Relaxed structures from a DFT study of the bcc Mo(110) / 7.8 Cl atoms per nm² / fcc Cu(111) junction

They can include metastable forms and reference structures, such as a clean host or a free molecule. Learned potentials proposed many of the starting structures, and made any amorphous part.

The stack (Cl6Cu73Mo55), relaxed in r2SCAN under constraints:
134
Lattice="6.7782 0 0 -0.1807 11.4156 0 0 0 35" pbc="T T F"
Mo 2.148 0.519 6.5
Mo 6.445 1.557 6.5
Mo 3.964 2.594 6.5
Mo 1.483 3.632 6.5
Mo 5.78 4.67 6.5
Mo 3.299 5.708 6.5
Mo 0.818 6.746 6.5
Mo 5.114 7.783 6.5
Mo 2.633 8.821 6.5
Mo 0.152 9.859 6.5
Mo 4.449 10.897 6.5
Mo 0 0 8.729
Mo 4.297 1.038 8.729
Mo 1.816 2.076 8.729
Mo 6.113 3.113 8.729
Mo 3.631 4.151 8.729
Mo 1.15 5.189 8.729
Mo 5.447 6.227 8.729
Mo 2.966 7.264 8.729
Mo 0.485 8.302 8.729
Mo 4.782 9.34 8.729
Mo 2.301 10.378 8.729
Mo 2.152 0.525 10.969
Mo 6.447 1.562 10.967
Mo 3.961 2.59 10.962
Mo 1.482 3.637 10.951
Mo 5.775 4.672 10.953
Mo 3.302 5.702 10.951
Mo 0.82 6.746 10.954
Mo 5.104 7.785 10.956
Mo 2.637 8.821 10.958
Mo 0.157 9.862 10.966
Mo 4.444 10.895 10.965
Mo 0.488 8.269 13.148
Mo 4.314 1.049 13.227
Mo 1.833 2.079 13.211
Mo 6.116 3.139 13.179
Mo 3.641 4.162 13.191
Mo 1.16 5.19 13.17
Mo 5.463 6.234 13.191
Mo 2.977 7.277 13.212
Mo 4.794 9.333 13.206
Mo 2.337 10.392 13.211
Mo 6.577 11.404 13.17
Mo 2.103 0.533 15.29
Mo 0.244 9.8 15.298
Mo 6.526 1.734 15.403
Mo 1.518 3.682 15.395
Mo 5.787 4.685 15.369
Mo 3.339 5.7 15.37
Mo 0.828 6.736 15.388
Mo 5.173 7.797 15.432
Mo 2.563 8.776 15.355
Mo 4.022 2.623 15.467
Mo 4.516 10.909 15.453
Cl 6.399 11.377 17.072
Cl 3.519 0.864 17.189
Cl 4.032 9.181 17.277
Cu 5.776 3.417 17.631
Cu 3.378 4.267 17.58
Cu 0.906 5.161 17.565
Cu 5.264 6.04 17.57
Cu 0.395 7.779 17.634
Cu 1.355 2.664 17.732
Cu 2.772 6.799 17.655
Cl 1.128 9.608 18.875
Cl 1.608 1.117 19.647
Cu 4.792 4.554 19.69
Cu 2.361 5.361 19.712
Cu -0.08 6.192 19.692
Cl 4.854 11.376 19.704
Cu 5.301 2.221 19.839
Cu 2.884 3.016 19.8
Cu 0.412 3.79 19.764
Cu 4.291 6.952 19.799
Cu 1.899 7.717 19.905
Cu 6.185 8.56 19.99
Cu 3.789 9.353 20.02
Cu 4.279 3.105 21.907
Cu 1.846 3.927 21.899
Cu 6.195 4.724 21.852
Cu 3.762 5.516 21.875
Cu 1.328 6.332 21.882
Cu 5.691 7.137 21.903
Cu 4.823 0.633 21.972
Cu 2.374 1.455 21.951
Cu 6.706 2.312 21.959
Cu 3.26 7.959 21.961
Cu 0.84 8.778 22.02
Cu 0.31 11.221 22.037
Cu 5.191 9.567 22.051
Cu 2.724 10.394 22.066
Cu 1.912 0.073 24.03
Cu 6.247 0.891 24.009
Cu 3.812 1.697 23.981
Cu 1.375 2.516 23.996
Cu 5.707 3.337 24.002
Cu 3.277 4.135 23.991
Cu 0.841 4.945 23.982
Cu 5.185 5.755 23.961
Cu 2.755 6.559 23.981
Cu 0.327 7.368 24.011
Cu 4.678 8.18 24.035
Cu 2.256 9.002 24.049
Cu 6.599 9.836 24.042
Cu 4.171 10.661 24.039
Cu 3.322 0.29 26.064
Cu 0.888 1.105 26.064
Cu 5.232 1.921 26.064
Cu 2.799 2.736 26.064
Cu 0.365 3.551 26.064
Cu 4.709 4.367 26.064
Cu 2.276 5.182 26.064
Cu 6.62 5.998 26.064
Cu 4.187 6.813 26.064
Cu 1.753 7.628 26.064
Cu 6.097 8.444 26.064
Cu 3.664 9.259 26.064
Cu 1.23 10.075 26.064
Cu 5.575 10.89 26.064
Cu 4.752 0.524 28.129
Cu 2.319 1.34 28.129
Cu 6.663 2.155 28.129
Cu 4.229 2.97 28.129
Cu 1.796 3.786 28.129
Cu 6.14 4.601 28.129
Cu 3.706 5.417 28.129
Cu 1.273 6.232 28.129
Cu 5.617 7.047 28.129
Cu 3.184 7.863 28.129
Cu 0.75 8.678 28.129
Cu 5.094 9.494 28.129
Cu 2.661 10.309 28.129
Cu 0.227 11.124 28.129

One of the parted halves (Cl4Cu7Mo55), relaxed in r2SCAN with the first 22 atoms held:
66
Lattice="6.7782 0 0 -0.1807 11.4156 0 0 0 35" pbc="T T F"
Mo 2.148 0.519 6.5
Mo 6.445 1.557 6.5
Mo 3.964 2.594 6.5
Mo 1.483 3.632 6.5
Mo 5.78 4.67 6.5
Mo 3.299 5.708 6.5
Mo 0.818 6.746 6.5
Mo 5.114 7.783 6.5
Mo 2.633 8.821 6.5
Mo 0.152 9.859 6.5
Mo 4.449 10.897 6.5
Mo 0 0 8.729
Mo 4.297 1.038 8.729
Mo 1.816 2.076 8.729
Mo 6.113 3.113 8.729
Mo 3.631 4.151 8.729
Mo 1.15 5.189 8.729
Mo 5.447 6.227 8.729
Mo 2.966 7.264 8.729
Mo 0.485 8.302 8.729
Mo 4.782 9.34 8.729
Mo 2.301 10.378 8.729
Mo 2.14 0.512 10.95
Mo 6.451 1.561 10.956
Mo 3.966 2.596 10.951
Mo 1.483 3.632 10.954
Mo 5.785 4.676 10.963
Mo 3.297 5.706 10.972
Mo 0.819 6.748 10.975
Mo 5.119 7.781 10.969
Mo 2.629 8.815 10.964
Mo 0.145 9.857 10.955
Mo 4.453 10.895 10.951
Mo 4.285 1.033 13.151
Mo 1.823 2.101 13.176
Mo 6.1 3.107 13.184
Mo 3.646 4.147 13.172
Mo 1.137 5.196 13.229
Mo 5.454 6.216 13.215
Mo 2.97 7.277 13.203
Mo 0.49 8.29 13.242
Mo 4.776 9.343 13.184
Mo 2.295 10.383 13.157
Mo -0.168 11.398 13.19
Mo 6.463 1.571 15.311
Mo 1.469 3.653 15.337
Mo 3.235 5.716 15.347
Mo 4.416 10.878 15.281
Mo 2.165 0.542 15.367
Mo 3.961 2.546 15.362
Mo 5.203 7.809 15.434
Mo 2.672 8.764 15.414
Mo 0.188 9.83 15.411
Mo 5.711 4.735 15.456
Mo 0.818 6.728 15.453
Cu 0.065 0.167 17.34
Cl 2.475 7.118 17.35
Cu 4.318 0.972 17.423
Cu 1.759 2.031 17.435
Cu 6.011 2.851 17.354
Cu 3.629 3.937 17.392
Cl 6.013 6.371 17.39
Cu 4.972 9.693 17.407
Cu 2.248 10.538 17.408
Cl 2.293 3.465 19.123
Cl 3.765 10.586 19.155

One of the parted halves (Cl2Cu64), relaxed in r2SCAN with the first 28 atoms held:
66
Lattice="6.7782 0 0 -0.1807 11.4156 0 0 0 35" pbc="T T F"
Cu 3.058 0.795 25.877
Cu 0.625 1.61 25.877
Cu 4.969 2.426 25.877
Cu 2.535 3.241 25.877
Cu 0.102 4.057 25.877
Cu 4.446 4.872 25.877
Cu 2.013 5.687 25.877
Cu 6.357 6.503 25.877
Cu 3.923 7.318 25.877
Cu 1.49 8.134 25.877
Cu 5.834 8.949 25.877
Cu 3.4 9.764 25.877
Cu 0.967 10.58 25.877
Cu 5.311 11.395 25.877
Cu 1.628 0.561 27.942
Cu 5.972 1.376 27.942
Cu 3.538 2.191 27.942
Cu 1.105 3.007 27.942
Cu 5.449 3.822 27.942
Cu 3.015 4.638 27.942
Cu 0.582 5.453 27.942
Cu 4.926 6.268 27.942
Cu 2.493 7.084 27.942
Cu 0.059 7.899 27.942
Cu 4.403 8.715 27.942
Cu 1.97 9.53 27.942
Cu 6.314 10.345 27.942
Cu 3.881 11.161 27.942
Cl 1.48 4.287 18.114
Cl 1.91 9.339 18.086
Cu 2.531 3.127 19.716
Cu 0.865 10.467 19.723
Cu 3.018 0.711 19.791
Cu 0.543 1.48 19.8
Cu 4.92 2.301 19.802
Cu 0.031 3.939 19.761
Cu 3.317 9.68 19.774
Cu 5.243 11.292 19.815
Cu 5.381 3.766 21.721
Cu 4.364 8.596 21.733
Cu 1.55 0.426 21.781
Cu 5.907 1.28 21.816
Cu 3.445 2.12 21.767
Cu 1.044 2.937 21.78
Cu 2.962 4.57 21.758
Cu 0.527 5.379 21.763
Cu 4.882 6.176 21.754
Cu 2.454 6.99 21.763
Cu 0.008 7.789 21.763
Cu 1.902 9.389 21.788
Cu 6.258 10.201 21.755
Cu 3.818 11.008 21.792
Cu 0.127 0.218 23.837
Cu 4.467 1.034 23.813
Cu 2.036 1.848 23.824
Cu 6.386 2.67 23.829
Cu 3.967 3.48 23.816
Cu 1.53 4.299 23.83
Cu 5.872 5.112 23.823
Cu 3.445 5.927 23.813
Cu 1.013 6.744 23.814
Cu 5.351 7.561 23.812
Cu 2.927 8.377 23.827
Cu 0.479 9.19 23.826
Cu 4.832 10.004 23.838
Cu 2.387 10.823 23.838

One of the parted halves (Cl5Cu7Mo55), relaxed in r2SCAN with the first 22 atoms held:
67
Lattice="6.7782 0 0 -0.1807 11.4156 0 0 0 35" pbc="T T F"
Mo 2.148 0.519 6.5
Mo 6.445 1.557 6.5
Mo 3.964 2.594 6.5
Mo 1.483 3.632 6.5
Mo 5.78 4.67 6.5
Mo 3.299 5.708 6.5
Mo 0.818 6.746 6.5
Mo 5.114 7.783 6.5
Mo 2.633 8.821 6.5
Mo 0.152 9.859 6.5
Mo 4.449 10.897 6.5
Mo 0 0 8.729
Mo 4.297 1.038 8.729
Mo 1.816 2.076 8.729
Mo 6.113 3.113 8.729
Mo 3.631 4.151 8.729
Mo 1.15 5.189 8.729
Mo 5.447 6.227 8.729
Mo 2.966 7.264 8.729
Mo 0.485 8.302 8.729
Mo 4.782 9.34 8.729
Mo 2.301 10.378 8.729
Mo 2.14 0.513 10.955
Mo 6.45 1.562 10.955
Mo 3.962 2.593 10.951
Mo 1.485 3.633 10.951
Mo 5.786 4.673 10.963
Mo 3.297 5.705 10.971
Mo 0.818 6.749 10.97
Mo 5.121 7.783 10.97
Mo 2.63 8.816 10.966
Mo 0.146 9.86 10.956
Mo 4.453 10.896 10.954
Mo 4.291 1.034 13.16
Mo 1.813 2.102 13.182
Mo 6.095 3.109 13.167
Mo 3.646 4.147 13.166
Mo 1.138 5.2 13.223
Mo 5.454 6.215 13.205
Mo 2.968 7.273 13.197
Mo 0.495 8.298 13.248
Mo 4.773 9.349 13.188
Mo 2.305 10.383 13.167
Mo -0.171 11.393 13.204
Mo 6.469 1.549 15.345
Mo 1.463 3.66 15.32
Mo 3.236 5.719 15.345
Mo 4.41 10.887 15.322
Mo 2.159 0.548 15.364
Mo 3.969 2.547 15.357
Mo 5.187 7.776 15.387
Mo 2.704 8.76 15.418
Mo 0.185 9.849 15.385
Mo 5.71 4.734 15.451
Mo 0.822 6.74 15.454
Cu 0.011 0.22 17.421
Cu 4.221 1 17.448
Cu 1.704 2.084 17.42
Cu 5.967 2.854 17.354
Cu 3.609 3.937 17.383
Cl 6.004 6.377 17.373
Cl 2.462 7.108 17.351
Cu 5.003 9.612 17.438
Cu 2.181 10.463 17.428
Cl 0.248 9.79 18.758
Cl 2.28 3.478 19.118
Cl 3.719 10.799 19.129

One of the parted halves (Cl5Cu6Mo55), relaxed in r2SCAN with the first 22 atoms held:
66
Lattice="6.7782 0 0 -0.1807 11.4156 0 0 0 35" pbc="T T F"
Mo 2.148 0.519 6.5
Mo 6.445 1.557 6.5
Mo 3.964 2.594 6.5
Mo 1.483 3.632 6.5
Mo 5.78 4.67 6.5
Mo 3.299 5.708 6.5
Mo 0.818 6.746 6.5
Mo 5.114 7.783 6.5
Mo 2.633 8.821 6.5
Mo 0.152 9.859 6.5
Mo 4.449 10.897 6.5
Mo 0 0 8.729
Mo 4.297 1.038 8.729
Mo 1.816 2.076 8.729
Mo 6.113 3.113 8.729
Mo 3.631 4.151 8.729
Mo 1.15 5.189 8.729
Mo 5.447 6.227 8.729
Mo 2.966 7.264 8.729
Mo 0.485 8.302 8.729
Mo 4.782 9.34 8.729
Mo 2.301 10.378 8.729
Mo 2.149 0.52 10.953
Mo 6.443 1.553 10.955
Mo 3.969 2.59 10.957
Mo 1.487 3.629 10.962
Mo 5.775 4.666 10.956
Mo 3.3 5.706 10.961
Mo 0.823 6.748 10.958
Mo 5.116 7.784 10.962
Mo 2.632 8.827 10.967
Mo 0.154 9.862 10.957
Mo 4.444 10.891 10.965
Mo 4.268 1.062 13.191
Mo 1.817 2.08 13.176
Mo 6.134 3.108 13.186
Mo 3.625 4.154 13.211
Mo 1.137 5.162 13.175
Mo 5.444 6.233 13.172
Mo 2.971 7.265 13.205
Mo 0.481 8.286 13.203
Mo 4.801 9.362 13.194
Mo 2.281 10.36 13.214
Mo -0.174 11.405 13.184
Mo 6.456 1.52 15.277
Mo 3.965 2.61 15.345
Mo 3.243 5.687 15.32
Mo 0.828 6.777 15.302
Mo 4.45 10.865 15.349
Mo 2.151 0.494 15.397
Mo 5.768 4.731 15.374
Mo 5.066 7.739 15.395
Mo 2.685 8.816 15.384
Mo 1.463 3.707 15.459
Mo 0.112 9.819 15.531
Cl 4.739 6.079 17.308
Cl 1.193 8.147 17.332
Cu 4.519 1.065 17.379
Cu 2.11 1.904 17.426
Cu 6.266 2.998 17.369
Cu 0.186 0.177 17.473
Cu 4.936 9.611 17.458
Cu 2.546 10.765 17.571
Cl 1.561 4.037 18.061
Cl 5.915 1.54 19.171
Cl 3.639 9.704 19.264

One of the parted halves (ClCu65), relaxed in r2SCAN with the first 28 atoms held:
66
Lattice="6.7782 0 0 -0.1807 11.4156 0 0 0 35" pbc="T T F"
Cu 3.058 0.795 25.877
Cu 0.625 1.61 25.877
Cu 4.969 2.426 25.877
Cu 2.535 3.241 25.877
Cu 0.102 4.057 25.877
Cu 4.446 4.872 25.877
Cu 2.013 5.687 25.877
Cu 6.357 6.503 25.877
Cu 3.923 7.318 25.877
Cu 1.49 8.134 25.877
Cu 5.834 8.949 25.877
Cu 3.4 9.764 25.877
Cu 0.967 10.58 25.877
Cu 5.311 11.395 25.877
Cu 1.628 0.561 27.942
Cu 5.972 1.376 27.942
Cu 3.538 2.191 27.942
Cu 1.105 3.007 27.942
Cu 5.449 3.822 27.942
Cu 3.015 4.638 27.942
Cu 0.582 5.453 27.942
Cu 4.926 6.268 27.942
Cu 2.493 7.084 27.942
Cu 0.059 7.899 27.942
Cu 4.403 8.715 27.942
Cu 1.97 9.53 27.942
Cu 6.314 10.345 27.942
Cu 3.881 11.161 27.942
Cl 1.922 9.374 18.061
Cu 4.905 2.321 19.741
Cu 0.86 10.484 19.712
Cu 3.008 0.734 19.77
Cu 0.561 1.507 19.764
Cu 2.471 3.14 19.79
Cu 0.036 3.898 19.812
Cu 4.425 4.702 19.834
Cu 3.313 9.696 19.77
Cu 5.244 11.321 19.808
Cu 0.53 5.39 21.73
Cu 4.88 6.195 21.736
Cu 2.459 7.001 21.728
Cu 4.364 8.607 21.724
Cu 6.26 10.208 21.744
Cu 1.55 0.426 21.772
Cu 5.908 1.273 21.806
Cu 3.475 2.088 21.8
Cu 1.055 2.923 21.798
Cu 5.395 3.746 21.806
Cu 2.93 4.59 21.751
Cu 0.008 7.798 21.759
Cu 1.899 9.395 21.78
Cu 3.814 11.017 21.778
Cu 0.131 0.214 23.834
Cu 4.476 1.026 23.828
Cu 2.038 1.845 23.827
Cu 6.389 2.668 23.832
Cu 3.952 3.487 23.827
Cu 1.527 4.306 23.825
Cu 5.878 5.123 23.829
Cu 3.444 5.934 23.815
Cu 1.018 6.747 23.802
Cu 5.351 7.563 23.807
Cu 2.927 8.376 23.819
Cu 0.481 9.19 23.823
Cu 4.833 10.005 23.829
Cu 2.39 10.821 23.837

One of the parted halves (Cl5Cu6Mo55), relaxed in r2SCAN with the first 22 atoms held:
66
Lattice="6.7782 0 0 -0.1807 11.4156 0 0 0 35" pbc="T T F"
Mo 2.148 0.519 6.5
Mo 6.445 1.557 6.5
Mo 3.964 2.594 6.5
Mo 1.483 3.632 6.5
Mo 5.78 4.67 6.5
Mo 3.299 5.708 6.5
Mo 0.818 6.746 6.5
Mo 5.114 7.783 6.5
Mo 2.633 8.821 6.5
Mo 0.152 9.859 6.5
Mo 4.449 10.897 6.5
Mo 0 0 8.729
Mo 4.297 1.038 8.729
Mo 1.816 2.076 8.729
Mo 6.113 3.113 8.729
Mo 3.631 4.151 8.729
Mo 1.15 5.189 8.729
Mo 5.447 6.227 8.729
Mo 2.966 7.264 8.729
Mo 0.485 8.302 8.729
Mo 4.782 9.34 8.729
Mo 2.301 10.378 8.729
Mo 2.152 0.523 10.948
Mo 6.445 1.553 10.946
Mo 3.972 2.594 10.95
Mo 1.487 3.637 10.96
Mo 5.778 4.669 10.961
Mo 3.3 5.706 10.971
Mo 0.822 6.75 10.97
Mo 5.111 7.781 10.966
Mo 2.634 8.822 10.966
Mo 0.156 9.856 10.954
Mo 4.443 10.892 10.961
Mo 1.82 2.07 13.148
Mo 4.277 1.059 13.177
Mo 6.115 3.103 13.17
Mo 3.625 4.166 13.216
Mo 1.145 5.165 13.201
Mo 5.447 6.234 13.195
Mo 2.963 7.252 13.237
Mo 0.478 8.303 13.2
Mo 4.802 9.363 13.191
Mo 2.279 10.352 13.205
Mo -0.176 11.411 13.167
Mo 2.136 0.505 15.346
Mo 6.451 1.562 15.266
Mo 4.452 10.853 15.323
Mo 3.936 2.616 15.38
Mo 1.442 3.669 15.379
Mo 5.694 4.661 15.398
Mo 3.293 5.694 15.426
Mo 0.847 6.777 15.401
Mo 5.073 7.723 15.389
Mo 2.695 8.821 15.368
Mo 0.137 9.842 15.512
Cu 4.382 1.025 17.306
Cl 1.713 5.19 17.341
Cu 0.074 0.203 17.431
Cu 1.995 1.92 17.415
Cu 6.064 2.87 17.373
Cl 4.941 6.144 17.355
Cl 1.167 8.373 17.35
Cu 4.939 9.665 17.46
Cu 2.497 10.689 17.511
Cl 0.434 1.967 19.148
Cl 3.685 9.882 19.297

One of the parted halves (ClCu65), relaxed in r2SCAN with the first 28 atoms held:
66
Lattice="6.7782 0 0 -0.1807 11.4156 0 0 0 35" pbc="T T F"
Cu 3.058 0.795 25.877
Cu 0.625 1.61 25.877
Cu 4.969 2.426 25.877
Cu 2.535 3.241 25.877
Cu 0.102 4.057 25.877
Cu 4.446 4.872 25.877
Cu 2.013 5.687 25.877
Cu 6.357 6.503 25.877
Cu 3.923 7.318 25.877
Cu 1.49 8.134 25.877
Cu 5.834 8.949 25.877
Cu 3.4 9.764 25.877
Cu 0.967 10.58 25.877
Cu 5.311 11.395 25.877
Cu 1.628 0.561 27.942
Cu 5.972 1.376 27.942
Cu 3.538 2.191 27.942
Cu 1.105 3.007 27.942
Cu 5.449 3.822 27.942
Cu 3.015 4.638 27.942
Cu 0.582 5.453 27.942
Cu 4.926 6.268 27.942
Cu 2.493 7.084 27.942
Cu 0.059 7.899 27.942
Cu 4.403 8.715 27.942
Cu 1.97 9.53 27.942
Cu 6.314 10.345 27.942
Cu 3.881 11.161 27.942
Cl 5.823 5.092 18.1
Cu 3.006 0.693 19.743
Cu 0.11 3.937 19.709
Cu 0.57 1.498 19.765
Cu 4.908 2.293 19.778
Cu 2.491 3.1 19.795
Cu 4.379 4.751 19.761
Cu 3.288 9.724 19.841
Cu 0.906 10.52 19.821
Cu 5.249 11.289 19.797
Cu 2.948 4.58 21.715
Cu 2.457 6.993 21.71
Cu 4.361 8.594 21.737
Cu 1.569 0.454 21.811
Cu 5.916 1.272 21.802
Cu 3.483 2.1 21.802
Cu 1.022 2.944 21.758
Cu 5.394 3.752 21.775
Cu 0.532 5.384 21.75
Cu 4.872 6.187 21.757
Cu 0.006 7.792 21.753
Cu 1.892 9.381 21.776
Cu 6.249 10.2 21.77
Cu 3.824 11.039 21.804
Cu 0.131 0.217 23.835
Cu 4.477 1.034 23.834
Cu 2.038 1.862 23.819
Cu 6.388 2.672 23.83
Cu 3.956 3.491 23.828
Cu 1.536 4.301 23.814
Cu 5.879 5.119 23.827
Cu 3.437 5.931 23.813
Cu 1.019 6.745 23.8
Cu 5.354 7.56 23.812
Cu 2.924 8.371 23.819
Cu 0.484 9.189 23.831
Cu 4.827 10 23.834
Cu 2.389 10.816 23.839

One of the parted halves (Cl4Cu7Mo55), relaxed in r2SCAN with the first 22 atoms held:
66
Lattice="6.7782 0 0 -0.1807 11.4156 0 0 0 35" pbc="T T F"
Mo 2.148 0.519 6.5
Mo 6.445 1.557 6.5
Mo 3.964 2.594 6.5
Mo 1.483 3.632 6.5
Mo 5.78 4.67 6.5
Mo 3.299 5.708 6.5
Mo 0.818 6.746 6.5
Mo 5.114 7.783 6.5
Mo 2.633 8.821 6.5
Mo 0.152 9.859 6.5
Mo 4.449 10.897 6.5
Mo 0 0 8.729
Mo 4.297 1.038 8.729
Mo 1.816 2.076 8.729
Mo 6.113 3.113 8.729
Mo 3.631 4.151 8.729
Mo 1.15 5.189 8.729
Mo 5.447 6.227 8.729
Mo 2.966 7.264 8.729
Mo 0.485 8.302 8.729
Mo 4.782 9.34 8.729
Mo 2.301 10.378 8.729
Mo 6.449 1.561 10.949
Mo 3.965 2.597 10.947
Mo 4.45 10.894 10.95
Mo 2.144 0.514 10.952
Mo 1.486 3.632 10.958
Mo 5.784 4.677 10.964
Mo 3.297 5.708 10.97
Mo 0.817 6.745 10.978
Mo 5.117 7.784 10.972
Mo 2.629 8.814 10.963
Mo 0.151 9.858 10.959
Mo 4.294 1.035 13.145
Mo 1.808 2.102 13.169
Mo 6.114 3.106 13.171
Mo 3.636 4.144 13.179
Mo 1.141 5.202 13.238
Mo 5.444 6.217 13.213
Mo 2.963 7.277 13.212
Mo 0.493 8.29 13.232
Mo 4.777 9.343 13.178
Mo 2.309 10.387 13.178
Mo -0.177 11.39 13.181
Mo 2.165 0.483 15.329
Mo 6.431 1.568 15.318
Mo 3.957 2.581 15.286
Mo 4.462 10.925 15.345
Mo 1.457 3.654 15.409
Mo 5.743 4.735 15.419
Mo 3.216 5.674 15.411
Mo 5.184 7.804 15.388
Mo 2.664 8.763 15.405
Mo 0.167 9.838 15.397
Mo 0.812 6.746 15.452
Cu 0.121 0.131 17.342
Cu 1.838 1.935 17.339
Cu 4.383 1.096 17.43
Cu 6.243 2.938 17.412
Cu 3.54 3.833 17.4
Cl 5.958 6.369 17.369
Cl 2.439 7.138 17.352
Cu 4.975 9.679 17.437
Cu 2.4 10.626 17.451
Cl 4.707 2.914 19.157
Cl 3.682 10.048 19.243

One of the parted halves (Cl2Cu64), relaxed in r2SCAN with the first 28 atoms held:
66
Lattice="6.7782 0 0 -0.1807 11.4156 0 0 0 35" pbc="T T F"
Cu 3.058 0.795 25.877
Cu 0.625 1.61 25.877
Cu 4.969 2.426 25.877
Cu 2.535 3.241 25.877
Cu 0.102 4.057 25.877
Cu 4.446 4.872 25.877
Cu 2.013 5.687 25.877
Cu 6.357 6.503 25.877
Cu 3.923 7.318 25.877
Cu 1.49 8.134 25.877
Cu 5.834 8.949 25.877
Cu 3.4 9.764 25.877
Cu 0.967 10.58 25.877
Cu 5.311 11.395 25.877
Cu 1.628 0.561 27.942
Cu 5.972 1.376 27.942
Cu 3.538 2.191 27.942
Cu 1.105 3.007 27.942
Cu 5.449 3.822 27.942
Cu 3.015 4.638 27.942
Cu 0.582 5.453 27.942
Cu 4.926 6.268 27.942
Cu 2.493 7.084 27.942
Cu 0.059 7.899 27.942
Cu 4.403 8.715 27.942
Cu 1.97 9.53 27.942
Cu 6.314 10.345 27.942
Cu 3.881 11.161 27.942
Cl 1.482 4.291 18.116
Cl 1.916 9.358 18.078
Cu 2.531 3.128 19.716
Cu 0.866 10.469 19.723
Cu 3.018 0.712 19.791
Cu 0.543 1.481 19.8
Cu 4.92 2.302 19.802
Cu 0.031 3.94 19.761
Cu 3.318 9.681 19.774
Cu 5.244 11.293 19.815
Cu 5.382 3.767 21.721
Cu 4.363 8.596 21.733
Cu 1.55 0.426 21.781
Cu 5.907 1.281 21.816
Cu 3.445 2.12 21.767
Cu 1.044 2.937 21.78
Cu 2.962 4.57 21.758
Cu 0.527 5.379 21.764
Cu 4.882 6.177 21.754
Cu 2.455 6.99 21.763
Cu 0.008 7.789 21.763
Cu 1.902 9.39 21.787
Cu 6.259 10.202 21.754
Cu 3.818 11.009 21.792
Cu 0.127 0.218 23.837
Cu 4.467 1.034 23.813
Cu 2.036 1.848 23.824
Cu 6.386 2.67 23.829
Cu 3.967 3.48 23.816
Cu 1.53 4.299 23.83
Cu 5.872 5.112 23.823
Cu 3.445 5.927 23.813
Cu 1.013 6.744 23.814
Cu 5.351 7.561 23.812
Cu 2.927 8.377 23.827
Cu 0.479 9.19 23.826
Cu 4.832 10.004 23.838
Cu 2.387 10.823 23.838

One of the parted halves (Cl5Cu7Mo55), relaxed in r2SCAN with the first 22 atoms held:
67
Lattice="6.7782 0 0 -0.1807 11.4156 0 0 0 35" pbc="T T F"
Mo 2.148 0.519 6.5
Mo 6.445 1.557 6.5
Mo 3.964 2.594 6.5
Mo 1.483 3.632 6.5
Mo 5.78 4.67 6.5
Mo 3.299 5.708 6.5
Mo 0.818 6.746 6.5
Mo 5.114 7.783 6.5
Mo 2.633 8.821 6.5
Mo 0.152 9.859 6.5
Mo 4.449 10.897 6.5
Mo 0 0 8.729
Mo 4.297 1.038 8.729
Mo 1.816 2.076 8.729
Mo 6.113 3.113 8.729
Mo 3.631 4.151 8.729
Mo 1.15 5.189 8.729
Mo 5.447 6.227 8.729
Mo 2.966 7.264 8.729
Mo 0.485 8.302 8.729
Mo 4.782 9.34 8.729
Mo 2.301 10.378 8.729
Mo 2.145 0.513 10.955
Mo 6.448 1.559 10.951
Mo 3.963 2.596 10.95
Mo 1.486 3.629 10.957
Mo 5.78 4.674 10.962
Mo 3.297 5.709 10.965
Mo 0.818 6.744 10.975
Mo 5.118 7.788 10.97
Mo 2.631 8.816 10.963
Mo 0.152 9.859 10.962
Mo 4.451 10.896 10.954
Mo 4.296 1.034 13.164
Mo 1.806 2.097 13.176
Mo 6.118 3.105 13.17
Mo 3.63 4.14 13.181
Mo 1.14 5.209 13.217
Mo 5.442 6.217 13.193
Mo 2.964 7.273 13.2
Mo 0.503 8.292 13.224
Mo 4.774 9.345 13.19
Mo 2.316 10.393 13.188
Mo 6.597 11.39 13.193
Mo 2.171 0.469 15.331
Mo 6.446 1.567 15.33
Mo 3.953 2.589 15.29
Mo 1.442 3.629 15.426
Mo 5.741 4.736 15.402
Mo 3.213 5.679 15.395
Mo 0.807 6.743 15.43
Mo 5.179 7.787 15.356
Mo 2.656 8.783 15.447
Mo 0.178 9.832 15.381
Mo 4.477 10.933 15.405
Cl 2.417 7.114 17.332
Cu 6.777 0.052 17.386
Cu 4.377 1.163 17.426
Cu 1.78 1.972 17.41
Cu 6.193 3.037 17.379
Cu 3.503 3.867 17.387
Cl 5.949 6.371 17.351
Cu 4.975 9.512 17.401
Cu 2.515 10.6 17.527
Cl 4.683 2.925 19.13
Cl 1.301 0.539 19.18
Cl 3.822 9.72 19.262

One of the parted halves (ClCu64), relaxed in r2SCAN with the first 28 atoms held:
65
Lattice="6.7782 0 0 -0.1807 11.4156 0 0 0 35" pbc="T T F"
Cu 3.058 0.795 25.877
Cu 0.625 1.61 25.877
Cu 4.969 2.426 25.877
Cu 2.535 3.241 25.877
Cu 0.102 4.057 25.877
Cu 4.446 4.872 25.877
Cu 2.013 5.687 25.877
Cu 6.357 6.503 25.877
Cu 3.923 7.318 25.877
Cu 1.49 8.134 25.877
Cu 5.834 8.949 25.877
Cu 3.4 9.764 25.877
Cu 0.967 10.58 25.877
Cu 5.311 11.395 25.877
Cu 1.628 0.561 27.942
Cu 5.972 1.376 27.942
Cu 3.538 2.191 27.942
Cu 1.105 3.007 27.942
Cu 5.449 3.822 27.942
Cu 3.015 4.638 27.942
Cu 0.582 5.453 27.942
Cu 4.926 6.268 27.942
Cu 2.493 7.084 27.942
Cu 0.059 7.899 27.942
Cu 4.403 8.715 27.942
Cu 1.97 9.53 27.942
Cu 6.314 10.345 27.942
Cu 3.881 11.161 27.942
Cl 1.899 9.279 18.106
Cu 0.867 10.478 19.713
Cu 3.018 0.72 19.772
Cu 0.55 1.492 19.763
Cu 4.907 2.332 19.788
Cu 2.463 3.087 19.818
Cu 0.08 3.878 19.839
Cu 3.317 9.69 19.774
Cu 5.244 11.314 19.81
Cu 2.959 4.575 21.735
Cu 0.535 5.381 21.74
Cu 4.363 8.598 21.734
Cu 6.257 10.204 21.746
Cu 1.549 0.422 21.775
Cu 5.908 1.28 21.812
Cu 3.48 2.098 21.801
Cu 1.049 2.928 21.812
Cu 5.359 3.774 21.752
Cu 4.881 6.183 21.753
Cu 2.454 6.993 21.757
Cu 0.007 7.789 21.763
Cu 1.899 9.391 21.784
Cu 3.815 11.012 21.785
Cu 0.129 0.216 23.834
Cu 4.473 1.026 23.827
Cu 2.037 1.845 23.825
Cu 6.385 2.672 23.829
Cu 3.958 3.486 23.825
Cu 1.531 4.304 23.831
Cu 5.878 5.116 23.819
Cu 3.444 5.929 23.81
Cu 1.014 6.745 23.811
Cu 5.351 7.562 23.813
Cu 2.926 8.377 23.824
Cu 0.479 9.192 23.824
Cu 4.833 10.004 23.833
Cu 2.388 10.819 23.838
